Relaxed structures: P42/mnm IrO2(100) on Fd-3m ZnAl2O4(110)

3 cells of IrO2(100) on 1 of ZnAl2O4(110), with [01-1] along [1-10]; the film is strained by +4.2% and +4.1% in the plane and −5.6% along its normal. The learned potential PET-MAD placed the film on the substrate, for up to three pairs of terminations. DFT then relaxed up to 6 Å on each side of the interface, with the rest of the substrate held and the rest of the film rigid, and the same atoms of each slab alone.

The interface (28 Al, 18 Ir, 92 O and 14 Zn atoms), relaxed in r2SCAN+rVV10:
152
Lattice="5.7 0 0 0 8.0611 0 0 0 48" pbc="T T F"
O 2.866 4.608 7.399
O 2.851 1.198 7.882
Al 2.853 3.015 7.93
Zn 2.852 5.989 8.707
Al 1.566 0.882 9.223
Al 4.135 0.881 9.228
O 1.526 2.832 9.156
O 4.173 2.827 9.163
O 1.37 7.19 9.153
O 4.332 7.191 9.156
Zn 5.697 3.913 9.288
O 0.002 0.923 10.214
Al 0.001 7.003 10.356
O 2.848 1.16 10.504
Al 2.848 3.041 10.623
O 2.85 4.896 10.661
O 0 5.151 10.662
Zn 0 1.968 11.927
Al 1.438 5.068 11.935
Al 4.261 5.068 11.935
O 1.243 6.94 11.94
O 4.456 6.94 11.941
O 1.558 3.135 11.968
O 4.139 3.135 11.969
Zn 2.85 7.971 12.006
O 2.85 4.924 13.205
O 0 5.153 13.205
Al 2.85 3.023 13.367
Al 0 7.053 13.367
O 0 0.893 13.529
O 2.85 1.122 13.529
Al 1.425 1.008 14.792
Al 4.275 1.008 14.792
O 1.587 2.908 14.792
O 4.113 2.908 14.792
Zn 0 4.03 14.792
Zn 2.85 6.046 14.792
O 1.263 7.168 14.792
O 4.437 7.168 14.792
O 0 0.893 16.055
O 2.85 1.122 16.055
Al 2.85 3.023 16.217
Al 0 7.053 16.217
O 2.85 4.924 16.379
O 0 5.153 16.379
Zn 2.85 0 17.642
Zn 0 2.015 17.642
O 1.587 3.137 17.642
O 4.113 3.137 17.642
Al 1.425 5.038 17.642
Al 4.275 5.038 17.642
O 1.263 6.939 17.642
O 4.437 6.939 17.642
O 2.85 4.924 18.905
O 0 5.153 18.905
Al 2.85 3.023 19.067
Al 0 7.053 19.067
O 0 0.893 19.229
O 2.85 1.122 19.229
Al 1.425 1.008 20.492
Al 4.275 1.008 20.492
O 1.587 2.908 20.492
O 4.113 2.908 20.492
Zn 0 4.03 20.492
Zn 2.85 6.046 20.492
O 1.263 7.168 20.492
O 4.437 7.168 20.492
O 0 0.893 21.755
O 2.85 1.122 21.755
Al 2.85 3.023 21.917
Al 0 7.053 21.917
O 2.85 4.924 22.079
O 0 5.153 22.079
O 1.587 3.137 23.298
O 4.133 3.142 23.306
O 1.241 6.925 23.333
Zn 2.835 8.004 23.31
Zn 0.011 2.002 23.35
Al 1.421 5.045 23.352
Al 4.279 5.047 23.352
O 4.441 6.926 23.355
O 2.85 4.912 24.649
Al 2.882 2.977 24.664
O 5.697 5.125 24.659
O 2.856 1.09 24.866
Al 5.67 7.027 24.864
O 5.638 0.942 24.989
O 1.603 2.818 25.96
O 1.29 7.28 26.047
Al 4.198 0.925 26.127
Al 1.398 0.985 26.129
O 4.124 2.863 26.098
Zn 0.05 3.976 26.223
Zn 2.786 6.194 26.156
O 4.385 7.199 26.188
Al 2.762 3.058 27.402
O 2.921 1.205 27.508
O 0.385 1.226 27.942
O 1.26 3.999 27.954
O 2.371 6.509 28.237
O 4.051 3.907 28.335
Ir 1.95 0.26 29.02
Ir 0.055 2.995 29.085
Ir 3.817 5.694 29.221
O 1.69 2.097 29.851
O 3.604 7.543 29.912
O 5.463 4.796 29.991
O 4.533 2.081 30.324
O 0.741 7.474 30.335
O 2.634 4.794 30.4
Ir 4.812 0.291 31.188
Ir 2.906 2.934 31.182
Ir 0.999 5.658 31.213
O 3.17 1.128 32.015
O 1.276 3.809 32.023
O 5.07 6.518 32.027
O 0.326 1.128 32.482
O 4.119 3.801 32.479
O 2.223 6.507 32.487
Ir 1.968 0.277 33.307
Ir 0.066 2.961 33.306
Ir 3.865 5.648 33.305
O 1.725 2.121 34.101
O 5.525 4.808 34.101
O 3.625 7.495 34.101
O 4.575 2.117 34.623
O 2.675 4.804 34.623
O 0.775 7.491 34.623
Ir 4.811 0.265 35.418
Ir 2.911 2.952 35.418
Ir 1.011 5.639 35.418
O 3.164 1.119 36.258
O 1.264 3.806 36.258
O 5.064 6.493 36.258
O 0.325 1.124 36.695
O 4.125 3.811 36.695
O 2.225 6.498 36.695
Ir 1.956 0.263 37.541
Ir 0.057 2.95 37.541
Ir 3.857 5.636 37.541
O 1.645 2.058 38.443
O 5.445 4.745 38.443
O 3.545 7.431 38.443
O 4.57 2.111 38.824
O 2.67 4.798 38.824
O 0.77 7.485 38.824
Ir 4.776 0.237 39.626
Ir 2.876 2.924 39.626
Ir 0.976 5.611 39.626
O 3.357 1.245 40.565
O 1.456 3.932 40.565
O 5.256 6.619 40.565

The strained slab of P42/mnm IrO2(100) alone (18 Ir and 36 O atoms), relaxed in r2SCAN+rVV10:
54
Lattice="5.7 0 0 0 8.0611 0 0 0 25.6" pbc="T T F"
O 0.42 1.181 6.657
O 4.22 3.868 6.656
O 2.32 6.555 6.656
Ir 1.921 0.229 7.552
Ir 0.021 2.916 7.552
Ir 3.821 5.603 7.552
O 1.711 2.097 8.338
O 5.511 4.784 8.338
O 3.611 7.471 8.338
O 4.5 2.054 8.763
O 2.6 4.741 8.763
O 0.7 7.428 8.763
Ir 4.795 0.245 9.638
Ir 2.895 2.932 9.638
Ir 0.995 5.619 9.638
O 3.164 1.104 10.469
O 1.264 3.791 10.469
O 5.064 6.478 10.469
O 0.317 1.107 10.921
O 4.117 3.794 10.921
O 2.217 6.481 10.92
Ir 1.957 0.253 11.752
Ir 0.057 2.94 11.752
Ir 3.857 5.627 11.752
O 1.718 2.1 12.547
O 5.518 4.787 12.547
O 3.618 7.474 12.547
O 4.567 2.096 13.068
O 2.667 4.783 13.068
O 0.767 7.47 13.068
Ir 4.803 0.244 13.863
Ir 2.903 2.931 13.863
Ir 1.003 5.618 13.863
O 3.156 1.097 14.703
O 1.256 3.785 14.703
O 5.056 6.472 14.703
O 0.317 1.103 15.14
O 4.117 3.79 15.14
O 2.217 6.477 15.14
Ir 1.949 0.241 15.986
Ir 0.049 2.928 15.986
Ir 3.849 5.615 15.986
O 1.637 2.036 16.887
O 5.437 4.723 16.887
O 3.537 7.41 16.887
O 4.562 2.09 17.269
O 2.663 4.777 17.269
O 0.762 7.464 17.269
Ir 4.768 0.216 18.071
Ir 2.868 2.903 18.071
Ir 0.968 5.59 18.071
O 3.349 1.224 19.01
O 1.449 3.911 19.01
O 5.249 6.598 19.01
